Relaxed structures: Fm-3m NaBr(110) on I-42d CuAlTe2(110)

2 cells of NaBr(110) on 1 of CuAlTe2(110), with [1-12] along [1-11]; the film is strained by +2.2% and +1.5% in the plane and −1.3% along its normal. The learned potential PET-MAD placed the film on the substrate, for up to three pairs of terminations. DFT then relaxed up to 6 Å on each side of the interface, with the rest of the substrate held and the rest of the film rigid, and the same atoms of each slab alone.

The interface (9 Al, 18 Br, 9 Cu, 18 Na and 18 Te atoms), relaxed in r2SCAN+rVV10:
72
Lattice="7.3394 0 0 -2.4061 6.9338 0 0 0 50.4" pbc="T T F"
Te -0.092 2.566 7.16
Te 2.344 6.087 7.502
Cu 6.935 0.307 8.201
Al 1.873 3.648 8.293
Cu -0.842 3.397 9.454
Al 3.651 0.074 9.666
Te 3.84 2.682 9.691
Te -1.187 5.999 9.674
Cu 2.492 3.472 11.736
Te 0.058 2.599 11.753
Te 2.444 6.05 11.825
Al 4.923 6.899 11.796
Cu 3.67 0 13.913
Te 3.663 2.569 13.875
Al -1.203 3.467 13.913
Te -1.166 6.098 13.95
Cu 0 0 16.04
Al 2.467 3.467 16.04
Te 2.504 6.098 16.002
Te -0.007 2.569 16.078
Te -1.21 6.036 18.13
Al 3.67 0 18.168
Te 3.707 2.631 18.205
Cu -1.203 3.467 18.168
Te 0.047 2.632 20.248
Cu 2.482 3.458 20.306
Te 2.463 6.029 20.32
Al 4.934 6.93 20.294
Te 3.703 2.525 22.369
Al -1.189 3.484 22.399
Cu 1.289 6.882 22.42
Te -1.16 6.107 22.454
Cu 7.156 0.04 24.354
Al 2.475 3.598 24.392
Te 0.019 2.622 24.553
Te 2.355 6.144 24.606
Br 3.321 2.84 26.599
Br -1.646 6.412 26.826
Na 5.723 1.121 26.902
Na 0.63 4.814 26.893
Na 1.954 1.18 28.803
Na 4.456 4.708 28.781
Br -0.454 2.944 28.87
Br 2.009 6.406 28.917
Br 3.22 2.938 30.838
Na 5.662 1.206 30.927
Na 0.776 4.669 30.928
Br -1.657 6.402 30.914
Na 1.986 1.203 32.964
Br -0.45 2.936 32.964
Na 4.453 4.67 32.964
Br 2.016 6.403 32.964
Na 5.656 1.203 35.02
Br 3.219 2.936 35.02
Na 0.783 4.67 35.02
Br -1.653 6.403 35.02
Na 1.986 1.203 37.076
Br -0.45 2.936 37.076
Na 4.453 4.67 37.076
Br 2.016 6.403 37.076
Na 5.657 1.203 39.103
Br 3.223 2.934 39.146
Na 0.784 4.67 39.103
Br -1.65 6.401 39.146
Br -0.441 2.934 41.162
Br 2.026 6.401 41.162
Na 1.999 1.203 41.288
Na 4.466 4.67 41.288
Na 5.667 1.198 43.049
Na 0.794 4.665 43.049
Br 3.233 2.932 43.269
Br -1.639 6.399 43.269

The strained slab of Fm-3m NaBr(110) alone (18 Br and 18 Na atoms), relaxed in r2SCAN+rVV10:
36
Lattice="7.3394 0 0 -2.4061 6.9338 0 0 0 30.24" pbc="T T F"
Br 3.235 2.926 6.872
Br -1.637 6.393 6.872
Na 5.671 1.195 7.088
Na 0.798 4.662 7.088
Na 2 1.196 8.851
Na 4.466 4.663 8.851
Br -0.437 2.929 8.977
Br 2.029 6.396 8.977
Na 5.666 1.197 11.034
Br 3.229 2.93 10.996
Na 0.793 4.664 11.034
Br -1.644 6.397 10.996
Na 1.993 1.198 13.063
Br -0.444 2.931 13.063
Na 4.459 4.665 13.063
Br 2.023 6.398 13.063
Na 5.662 1.198 15.119
Br 3.226 2.931 15.119
Na 0.79 4.665 15.119
Br -1.647 6.398 15.119
Na 1.993 1.198 17.175
Br -0.444 2.931 17.175
Na 4.459 4.665 17.175
Br 2.023 6.398 17.175
Na 5.664 1.198 19.202
Br 3.229 2.929 19.245
Na 0.791 4.665 19.202
Br -1.643 6.396 19.245
Br -0.434 2.929 21.261
Br 2.032 6.396 21.261
Na 2.006 1.198 21.387
Na 4.473 4.665 21.387
Na 5.673 1.193 23.148
Na 0.801 4.66 23.148
Br 3.24 2.927 23.368
Br -1.633 6.394 23.368
